Relaxed surfaces of TaNiGe (Pnma)

Miller indices refer to the conventional cell with roughly a = 6.3 Å, b = 3.8 Å, c = 7.2 Å. A slab's termination, or an adsorbate's site, needn't be the most stable one. Unless it was free, the lattice is the bulk crystal's, which may come from another functional.

A (112) slab (16 Ge, 16 Ni and 16 Ta atoms), relaxed in r2SCAN:
48
Lattice="7.2954 0 0 -3.448 9.6157 0 0 0 23.3434" pbc="T T F"
Ge 2.212 2.061 7.415
Ge -0.772 4.595 7.371
Ni 0.582 6.496 7.728
Ni -2.29 9.563 7.898
Ta 4.143 3.753 8.045
Ni 4.441 1.177 8.24
Ge 2.847 6.038 8.211
Ta 2.557 8.671 8.174
Ge -0.1 8.713 8.275
Ta -0.332 2.041 8.448
Ni 1.376 4.123 8.54
Ta -1.973 6.841 8.467
Ni -1.066 4.51 9.773
Ge -3.087 9.535 10.027
Ta 2.369 1.779 10.135
Ta 0.797 6.565 10.125
Ge 4.97 2.548 10.174
Ni 3.441 7.329 10.356
Ta 3.45 4.694 10.636
Ni -0.99 8.588 10.596
Ta 1.543 9.511 10.629
Ge 0.928 3.917 10.893
Ni -0.234 1.918 11.074
Ge -1.742 6.415 11.058
Ni 4.081 2.38 12.269
Ge 2.142 7.5 12.286
Ge 2.919 0.382 12.451
Ta -1.144 4.404 12.714
Ni 1.389 5.326 12.748
Ta -3.051 9.22 12.707
Ni 4.254 6.586 12.988
Ge 6.173 1.751 13.169
Ta 1.479 2.519 13.209
Ta -0.397 7.35 13.218
Ge 3.486 4.38 13.317
Ni 1.466 9.404 13.57
Ni 2.472 0.176 14.803
Ta 4.179 2.258 14.896
Ta 2.373 7.073 14.877
Ni -0.593 3.122 15.104
Ge 0.499 5.201 15.069
Ge -2.448 7.876 15.132
Ta 5.138 5.243 15.169
Ta 7 0.546 15.298
Ni 2.689 4.351 15.446
Ni -0.183 7.418 15.616
Ge 1.635 2.237 15.928
Ge 1.171 9.319 15.973

A (112) slab with H added as an adsorbate (16 Ge, 1 H, 16 Ni and 16 Ta atoms), relaxed in r2SCAN with the first 24 atoms held:
49
Lattice="7.2954 0 0 -3.448 9.6157 0 0 0 23.3434" pbc="T T F"
Ge -0.772 4.595 6.121
Ge 2.212 2.061 6.165
Ni 0.582 6.496 6.478
Ni -2.29 9.563 6.648
Ta 4.143 3.753 6.795
Ta 2.557 8.671 6.924
Ni 4.441 1.177 6.99
Ge 2.847 6.038 6.961
Ge -0.1 8.713 7.025
Ta -0.332 2.041 7.198
Ta -1.973 6.841 7.217
Ni 1.376 4.123 7.29
Ni -1.066 4.51 8.523
Ge -3.087 9.535 8.777
Ta 2.369 1.779 8.885
Ge 4.97 2.548 8.924
Ta 0.797 6.565 8.875
Ni 3.441 7.329 9.106
Ni -0.99 8.588 9.346
Ta 3.45 4.694 9.386
Ta 1.543 9.511 9.379
Ge 0.928 3.917 9.643
Ni -0.234 1.918 9.824
Ge -1.742 6.415 9.808
Ni 4.078 2.381 11.016
Ge 2.151 7.496 11.048
Ge 2.911 0.388 11.2
Ta -1.16 4.394 11.458
Ni 1.392 5.326 11.477
Ta -3.057 9.214 11.454
Ni 4.265 6.575 11.748
Ge 6.17 1.743 11.912
Ta 1.473 2.534 11.981
Ta -0.387 7.354 11.959
Ge 3.482 4.372 12.071
Ni 1.457 9.4 12.317
Ni 2.471 0.181 13.549
Ta 4.186 2.23 13.638
Ta 2.391 7.047 13.646
Ge 0.473 5.191 13.735
Ge -2.434 7.89 13.849
Ni -0.617 3.111 13.858
Ta 5.129 5.248 13.923
Ta 6.979 0.533 14.046
Ni 2.624 4.268 14.216
Ni -0.198 7.39 14.362
Ge 1.61 2.198 14.708
Ge 1.16 9.284 14.717
H 3.295 5.616 14.84

A (112) slab with H added as an adsorbate (16 Ge, 1 H, 16 Ni and 16 Ta atoms), relaxed in r2SCAN with the first 24 atoms held:
49
Lattice="7.2954 0 0 -3.448 9.6157 0 0 0 23.3434" pbc="T T F"
Ge -0.772 4.595 6.121
Ge 2.212 2.061 6.165
Ni 0.582 6.496 6.478
Ni -2.29 9.563 6.648
Ta 4.143 3.753 6.795
Ta 2.557 8.671 6.924
Ni 4.441 1.177 6.99
Ge 2.847 6.038 6.961
Ge -0.1 8.713 7.025
Ta -0.332 2.041 7.198
Ta -1.973 6.841 7.217
Ni 1.376 4.123 7.29
Ni -1.066 4.51 8.523
Ge -3.087 9.535 8.777
Ta 2.369 1.779 8.885
Ge 4.97 2.548 8.924
Ta 0.797 6.565 8.875
Ni 3.441 7.329 9.106
Ni -0.99 8.588 9.346
Ta 3.45 4.694 9.386
Ta 1.543 9.511 9.379
Ge 0.928 3.917 9.643
Ni -0.234 1.918 9.824
Ge -1.742 6.415 9.808
Ni 4.076 2.378 11.027
Ge 2.137 7.504 11.036
Ge 2.911 0.38 11.193
Ta -1.148 4.402 11.459
Ni 1.395 5.33 11.491
Ta -3.06 9.217 11.473
Ni 4.25 6.584 11.733
Ge 6.177 1.754 11.908
Ta 1.468 2.523 11.969
Ta -0.399 7.336 11.979
Ge 3.481 4.372 12.081
Ni 1.461 9.414 12.313
Ni 2.464 0.166 13.524
Ta 2.384 7.058 13.623
Ta 4.204 2.234 13.663
Ge 0.531 5.179 13.82
Ni -0.562 3.144 13.857
Ta 5.149 5.298 13.895
Ge -2.451 7.904 13.915
Ta 6.958 0.552 14.073
Ni 2.73 4.33 14.226
Ni -0.205 7.363 14.368
Ge 1.678 2.178 14.68
Ge 1.13 9.256 14.699
H 5.863 2.251 14.854

A (112) slab with N added as an adsorbate (16 Ge, 1 N, 16 Ni and 16 Ta atoms), relaxed in r2SCAN with the first 24 atoms held:
49
Lattice="7.2954 0 0 -3.448 9.6157 0 0 0 23.3434" pbc="T T F"
Ge -0.772 4.595 6.121
Ge 2.212 2.061 6.165
Ni 0.582 6.496 6.478
Ni -2.29 9.563 6.648
Ta 4.143 3.753 6.795
Ta 2.557 8.671 6.924
Ni 4.441 1.177 6.99
Ge 2.847 6.038 6.961
Ge -0.1 8.713 7.025
Ta -0.332 2.041 7.198
Ta -1.973 6.841 7.217
Ni 1.376 4.123 7.29
Ni -1.066 4.51 8.523
Ge -3.087 9.535 8.777
Ta 2.369 1.779 8.885
Ge 4.97 2.548 8.924
Ta 0.797 6.565 8.875
Ni 3.441 7.329 9.106
Ni -0.99 8.588 9.346
Ta 3.45 4.694 9.386
Ta 1.543 9.511 9.379
Ge 0.928 3.917 9.643
Ni -0.234 1.918 9.824
Ge -1.742 6.415 9.808
Ni 4.108 2.354 11.029
Ge 2.132 7.52 11.024
Ge 2.907 0.389 11.188
Ta -1.11 4.395 11.448
Ni 1.449 5.332 11.5
Ta -3.06 9.211 11.463
Ni 4.229 6.568 11.709
Ta -0.416 7.371 11.945
Ge 6.191 1.759 11.957
Ta 1.475 2.526 11.96
Ge 3.54 4.339 12.063
Ni 1.445 9.417 12.326
Ni 2.46 0.121 13.526
Ta 2.361 7.115 13.603
Ge 0.409 5.31 13.7
Ta 4.226 2.222 13.769
Ni -0.456 3.127 13.898
Ge -2.459 7.838 13.87
Ta 7.01 0.461 14.043
Ni 2.418 4.307 14.026
Ta 5.101 5.203 13.995
Ni -0.211 7.446 14.387
Ge 1.654 2.128 14.677
Ge 1.17 9.292 14.75
N 5.171 3.491 14.877
